Relaxed point defects in Sr4RuO6 (R-3c)

Each is one defect in a periodic cell, named by the atoms that it adds and removes. Nearby atoms may have rearranged, and its site needn't be the most stable one. Unless it was free, the lattice is the bulk crystal's, which may come from another functional.

One interstitial He atom (HeO24Ru4Sr16), relaxed in r2SCAN with the lattice free:
45
Lattice="0.0001 -5.6509 -7.8552 -4.9139 2.826 -7.8555 0.0002 0.001 -23.5662" pbc="T T T"
Sr -4.885 -2.776 -36.306
O -3.216 -3.003 -34.514
Ru -4.89 -2.776 -33.362
O -3.863 -1.452 -32.204
Sr -4.901 -2.784 -30.416
Sr -3.114 0.3 -30.417
O -1.022 -4.283 -30.241
O -4.263 -1.225 -28.639
Sr -1.783 -2.53 -28.455
Ru -4.89 -2.793 -27.471
O -0.61 -4.04 -26.666
Sr -3.605 0.041 -26.489
O -3.215 -2.566 -26.319
O -1.695 -0.202 -24.678
Sr -4.884 -2.793 -24.527
Sr -1.327 -2.79 -24.53
O -4.263 1.307 -24.339
O -3.226 -3.024 -22.737
Sr -3.114 -0.218 -22.561
O -0.622 -1.522 -22.375
Ru -4.912 -2.782 -21.58
O -3.863 1.534 -20.773
Sr -1.749 -3.062 -20.676
O -3.905 -1.455 -20.432
O -0.98 -1.274 -18.797
He -2.779 -2.791 -18.633
Sr -3.113 0.284 -18.628
O -0.98 -4.297 -18.471
O -4.291 -1.231 -16.853
Sr -1.749 -2.507 -16.59
O -1.662 0.261 -16.492
Ru -4.913 -2.788 -15.687
O -0.622 -4.047 -14.893
Sr -3.577 0.04 -14.706
O -3.226 -2.547 -14.53
O -1.662 -0.182 -12.92
Sr -1.328 -2.78 -12.736
O -4.292 1.311 -12.558
Sr -3.114 -0.204 -10.783
O -0.61 -1.531 -10.601
O -3.906 1.535 -8.98
Sr -1.783 -3.04 -8.812
O -1.022 -1.287 -7.026
O -1.695 0.283 -4.734
Sr -0.107 0.04 -2.923
